Relaxed structures: P-6m2 WN(10-10) on F-43m GaSb(100)

9 cells of WN(10-10) on 4 of GaSb(100), with [0001] along [01-1]; the film is strained by +1.2% and −0.3% in the plane and −0.1% along its normal. The learned potential PET-MAD placed the film on the substrate, for up to three pairs of terminations. DFT then relaxed up to 6 Å on each side of the interface, with the rest of the substrate held and the rest of the film rigid, and the same atoms of each slab alone.

The interface (32 Ga, 45 N, 32 Sb and 45 W atoms), relaxed in r2SCAN+rVV10:
154
Lattice="0 8.6404 0 -8.6404 0 0 0 0 48" pbc="T T F"
Ga -8.632 -0.001 6.54
Ga -4.312 4.32 6.54
Sb -6.141 0 6.656
Sb -2.484 0.003 6.66
Sb -6.805 4.323 6.66
Sb -1.821 4.32 6.656
Ga -6.482 2.159 8.263
Ga -2.161 2.16 8.265
Ga -6.481 6.48 8.265
Ga -2.162 6.48 8.263
Sb -4.321 2.171 9.836
Sb 0 2.151 9.837
Sb -4.32 6.472 9.837
Sb -0.001 6.491 9.836
Ga -4.32 0 11.356
Ga 0 0 11.356
Ga -4.32 4.32 11.356
Ga 0 4.32 11.356
Sb -6.48 0 12.883
Sb -2.16 0 12.883
Sb -6.48 4.32 12.883
Sb -2.16 4.32 12.883
Ga -6.48 2.16 14.411
Ga -2.16 2.16 14.411
Ga -6.48 6.48 14.411
Ga -2.16 6.48 14.411
Sb -4.32 2.16 15.938
Sb 0 2.16 15.938
Sb -4.32 6.48 15.938
Sb 0 6.48 15.938
Ga -4.32 0 17.465
Ga 0 0 17.465
Ga -4.32 4.32 17.465
Ga 0 4.32 17.465
Sb -6.48 0 18.993
Sb -2.16 0 18.993
Sb -6.48 4.32 18.993
Sb -2.16 4.32 18.993
Ga -6.48 2.16 20.52
Ga -2.16 2.16 20.52
Ga -6.48 6.48 20.52
Ga -2.16 6.48 20.52
Sb -4.32 2.16 22.048
Sb 0 2.16 22.048
Sb -4.32 6.48 22.048
Sb 0 6.48 22.048
Ga -4.32 0 23.575
Ga 0 0 23.575
Ga -4.32 4.32 23.575
Ga 0 4.32 23.575
Sb -6.5 4.344 25.116
Sb -2.139 4.346 25.084
Sb -6.465 8.628 25.107
Sb -2.174 8.63 25.08
Ga -6.479 2.16 26.634
Ga -2.158 2.165 26.57
Ga -6.479 6.493 26.715
Ga -2.143 6.492 26.651
Sb -0.043 1.723 28.126
Sb -4.275 2.608 28.112
Sb -4.271 6.245 28.247
Sb -0.029 6.748 28.275
Ga -4.398 0.189 29.107
Ga -8.512 4.136 29.145
N -4.901 0.606 31.075
N -2.043 0.675 31.147
N -7.813 3.638 31.072
N -2.028 3.567 31.144
N -7.768 0.644 31.172
N -4.938 3.6 31.178
N -7.776 6.444 31.213
N -4.93 6.437 31.216
N -2.042 6.439 31.19
W -0.599 2.086 31.81
W -3.466 2.153 31.826
W -3.482 4.979 31.85
W -0.588 7.902 31.835
W -6.355 2.123 31.892
W -6.354 5.034 31.875
W -0.623 5.028 31.901
W -6.357 7.844 31.877
W -3.448 7.854 31.9
N -6.33 0.566 33.511
N -3.487 0.746 33.492
N -0.593 0.677 33.507
N -0.583 3.493 33.489
N -3.474 3.562 33.512
N -6.382 3.679 33.512
N -3.46 6.371 33.54
N -0.608 6.521 33.536
N -6.356 6.439 33.558
W -7.729 2.126 34.223
W -4.983 2.116 34.225
W -2.033 2.12 34.298
W -7.853 5.017 34.29
W -4.902 4.996 34.337
W -1.992 4.989 34.274
W -7.804 7.887 34.335
W -4.862 7.867 34.289
W -2.075 7.895 34.276
N -7.795 0.68 35.949
N -4.915 0.68 35.949
N -2.035 0.68 35.949
N -7.795 3.561 35.949
N -4.915 3.561 35.949
N -2.035 3.561 35.949
N -7.795 6.441 35.949
N -4.915 6.441 35.949
N -2.035 6.441 35.949
W -6.355 2.12 36.766
W -3.475 2.12 36.766
W -0.595 2.12 36.766
W -6.355 5.001 36.766
W -3.475 5.001 36.766
W -0.595 5.001 36.766
W -6.355 7.881 36.766
W -3.475 7.881 36.766
W -0.595 7.881 36.766
N -6.353 0.681 38.398
N -3.473 0.681 38.398
N -0.593 0.681 38.398
N -6.353 3.562 38.398
N -3.473 3.562 38.398
N -0.593 3.562 38.398
N -6.353 6.442 38.398
N -3.473 6.442 38.398
N -0.593 6.442 38.398
W -7.794 2.122 39.237
W -4.914 2.122 39.237
W -2.034 2.122 39.237
W -7.794 5.002 39.237
W -4.914 5.002 39.237
W -2.034 5.002 39.237
W -7.794 7.882 39.237
W -4.914 7.882 39.237
W -2.034 7.882 39.237
N -7.792 0.679 40.889
N -4.912 0.679 40.889
N -2.032 0.679 40.889
N -7.792 3.559 40.889
N -4.912 3.559 40.889
N -2.032 3.559 40.889
N -7.792 6.439 40.889
N -4.912 6.439 40.889
N -2.032 6.439 40.889
W -6.353 2.119 41.592
W -3.473 2.119 41.592
W -0.593 2.119 41.592
W -6.353 4.999 41.592
W -3.473 4.999 41.592
W -0.593 4.999 41.592
W -6.353 7.879 41.592
W -3.473 7.879 41.592
W -0.593 7.879 41.592

The strained slab of P-6m2 WN(10-10) alone (45 N and 45 W atoms), relaxed in r2SCAN+rVV10:
90
Lattice="0 8.6404 0 -8.6404 0 0 0 0 24" pbc="T T F"
N -7.771 0.724 6.771
N -4.891 0.724 6.771
N -2.011 0.724 6.771
N -7.771 3.604 6.771
N -4.891 3.604 6.771
N -2.011 3.604 6.771
N -7.771 6.484 6.771
N -4.891 6.484 6.771
N -2.011 6.484 6.771
W -6.333 2.164 7.462
W -3.453 2.164 7.462
W -0.573 2.164 7.462
W -6.333 5.044 7.462
W -3.453 5.044 7.462
W -0.573 5.044 7.462
W -6.333 7.924 7.462
W -3.453 7.924 7.462
W -0.573 7.924 7.462
N -6.33 0.725 9.127
N -3.45 0.725 9.127
N -0.57 0.725 9.127
N -6.33 3.605 9.127
N -3.45 3.605 9.127
N -0.57 3.605 9.127
N -6.33 6.485 9.127
N -3.45 6.485 9.127
N -0.57 6.485 9.127
W -7.77 2.164 9.889
W -4.89 2.164 9.889
W -2.01 2.164 9.889
W -7.77 5.044 9.889
W -4.89 5.044 9.889
W -2.01 5.044 9.889
W -7.77 7.924 9.889
W -4.89 7.924 9.889
W -2.01 7.924 9.889
N -7.772 0.725 11.557
N -4.892 0.725 11.557
N -2.011 0.725 11.557
N -7.772 3.605 11.557
N -4.892 3.605 11.557
N -2.011 3.605 11.557
N -7.772 6.485 11.557
N -4.892 6.485 11.557
N -2.011 6.485 11.557
W -6.332 2.165 12.373
W -3.451 2.165 12.373
W -0.571 2.165 12.373
W -6.332 5.045 12.373
W -3.451 5.045 12.373
W -0.571 5.045 12.373
W -6.332 7.925 12.373
W -3.451 7.925 12.373
W -0.571 7.925 12.373
N -6.33 0.726 14.005
N -3.45 0.726 14.005
N -0.57 0.726 14.005
N -6.33 3.606 14.005
N -3.45 3.606 14.005
N -0.57 3.606 14.005
N -6.33 6.486 14.005
N -3.45 6.486 14.005
N -0.57 6.486 14.005
W -7.771 2.166 14.845
W -4.891 2.166 14.845
W -2.01 2.166 14.845
W -7.771 5.046 14.845
W -4.891 5.046 14.845
W -2.01 5.046 14.845
W -7.771 7.926 14.845
W -4.891 7.926 14.845
W -2.01 7.926 14.845
N -7.769 0.723 16.496
N -4.888 0.723 16.496
N -2.008 0.723 16.496
N -7.769 3.603 16.496
N -4.888 3.603 16.496
N -2.008 3.603 16.496
N -7.769 6.483 16.496
N -4.888 6.483 16.496
N -2.008 6.483 16.496
W -6.329 2.163 17.199
W -3.449 2.163 17.199
W -0.569 2.163 17.199
W -6.329 5.043 17.199
W -3.449 5.043 17.199
W -0.569 5.043 17.199
W -6.329 7.923 17.199
W -3.449 7.923 17.199
W -0.569 7.923 17.199

The interface (32 Ga, 45 N, 32 Sb and 45 W atoms), relaxed in r2SCAN+rVV10:
154
Lattice="0 8.6404 0 -8.6404 0 0 0 0 50.4" pbc="T T F"
Sb -2.249 0.001 6.892
Sb -6.569 4.321 6.892
Ga -2.153 1.584 8.88
Ga -6.476 2.728 8.877
Ga -6.473 5.904 8.88
Ga -2.156 7.048 8.877
Sb -8.637 2.159 10.301
Sb -4.316 2.17 10.297
Sb -8.636 6.491 10.297
Sb -4.317 6.479 10.301
Ga -4.343 0.006 11.841
Ga -0.023 4.326 11.841
Ga -8.618 0.004 11.852
Ga -4.298 4.324 11.852
Sb -6.48 0 13.381
Sb -2.16 0 13.381
Sb -6.48 4.32 13.381
Sb -2.16 4.32 13.381
Ga -6.48 2.16 14.909
Ga -2.16 2.16 14.909
Ga -6.48 6.48 14.909
Ga -2.16 6.48 14.909
Sb -4.32 2.16 16.436
Sb 0 2.16 16.436
Sb -4.32 6.48 16.436
Sb 0 6.48 16.436
Ga -4.32 0 17.964
Ga 0 0 17.964
Ga -4.32 4.32 17.964
Ga 0 4.32 17.964
Sb -6.48 0 19.491
Sb -2.16 0 19.491
Sb -6.48 4.32 19.491
Sb -2.16 4.32 19.491
Ga -6.48 2.16 21.018
Ga -2.16 2.16 21.018
Ga -6.48 6.48 21.018
Ga -2.16 6.48 21.018
Sb -4.32 2.16 22.546
Sb 0 2.16 22.546
Sb -4.32 6.48 22.546
Sb 0 6.48 22.546
Ga -4.32 0 24.073
Ga 0 0 24.073
Ga -4.32 4.32 24.073
Ga 0 4.32 24.073
Sb -6.48 0 25.601
Sb -2.16 0 25.601
Sb -6.48 4.32 25.601
Sb -2.16 4.32 25.601
Ga -6.34 2.186 27.127
Ga -6.311 6.467 27.063
Ga -2.343 2.132 27.176
Ga -2.303 6.504 27.194
Sb -8.621 2.159 28.474
Sb -8.534 6.462 28.462
Sb -4.368 2.452 28.921
Sb -4.396 6.158 28.872
Ga -5.141 8.628 29.448
Ga -8.414 4.296 30.022
Sb -7.869 0.016 30.207
Sb -2.089 4.875 31.2
Ga -2.02 8.046 31.174
Ga -6.342 3.996 31.333
N -6.971 2.149 33.144
N -6.979 5.054 33.138
N -4.1 2.127 33.167
N -1.188 2.146 33.154
N -1.19 5.044 33.178
N -4.105 5.104 33.236
N -6.967 7.912 33.192
N -4.075 7.921 33.19
N -1.226 7.932 33.154
W -5.5 3.611 33.835
W -2.658 3.565 33.83
W -8.402 0.737 33.866
W -5.53 0.715 33.895
W -2.664 0.757 33.867
W -8.388 3.555 33.888
W -8.379 6.502 33.944
W -5.527 6.493 33.898
W -2.682 6.498 33.947
N -8.396 2.144 35.542
N -5.519 2.215 35.532
N -8.411 4.942 35.52
N -2.638 4.936 35.52
N -5.535 5.06 35.547
N -2.639 8.028 35.549
N -2.658 2.166 35.55
N -5.524 7.844 35.568
N -8.418 8.034 35.551
W -1.207 6.495 36.227
W -6.922 0.733 36.289
W -4.128 0.73 36.304
W -6.953 3.606 36.305
W -4.093 3.605 36.325
W -1.206 3.587 36.327
W -7.056 6.484 36.316
W -4.007 6.48 36.322
W -1.207 0.754 36.358
N -6.965 2.179 37.979
N -4.085 2.179 37.979
N -1.205 2.179 37.979
N -6.965 5.059 37.979
N -4.085 5.059 37.979
N -1.205 5.059 37.979
N -6.965 7.939 37.979
N -4.085 7.939 37.979
N -1.205 7.939 37.979
W -8.405 0.739 38.795
W -5.525 0.739 38.795
W -2.645 0.739 38.795
W -8.405 3.619 38.795
W -5.525 3.619 38.795
W -2.645 3.619 38.795
W -8.405 6.499 38.795
W -5.525 6.499 38.795
W -2.645 6.499 38.795
N -8.404 2.18 40.427
N -5.524 2.18 40.427
N -2.643 2.18 40.427
N -8.404 5.06 40.427
N -5.524 5.06 40.427
N -2.643 5.06 40.427
N -8.404 7.94 40.427
N -5.524 7.94 40.427
N -2.643 7.94 40.427
W -6.964 0.74 41.267
W -4.084 0.74 41.267
W -1.204 0.74 41.267
W -6.964 3.62 41.267
W -4.084 3.62 41.267
W -1.204 3.62 41.267
W -6.964 6.5 41.267
W -4.084 6.5 41.267
W -1.204 6.5 41.267
N -6.962 2.177 42.918
N -4.082 2.177 42.918
N -1.202 2.177 42.918
N -6.962 5.057 42.918
N -4.082 5.057 42.918
N -1.202 5.057 42.918
N -6.962 7.938 42.918
N -4.082 7.938 42.918
N -1.202 7.938 42.918
W -8.403 0.737 43.621
W -5.523 0.737 43.621
W -2.643 0.737 43.621
W -8.403 3.617 43.621
W -5.523 3.617 43.621
W -2.643 3.617 43.621
W -8.403 6.497 43.621
W -5.523 6.497 43.621
W -2.643 6.497 43.621
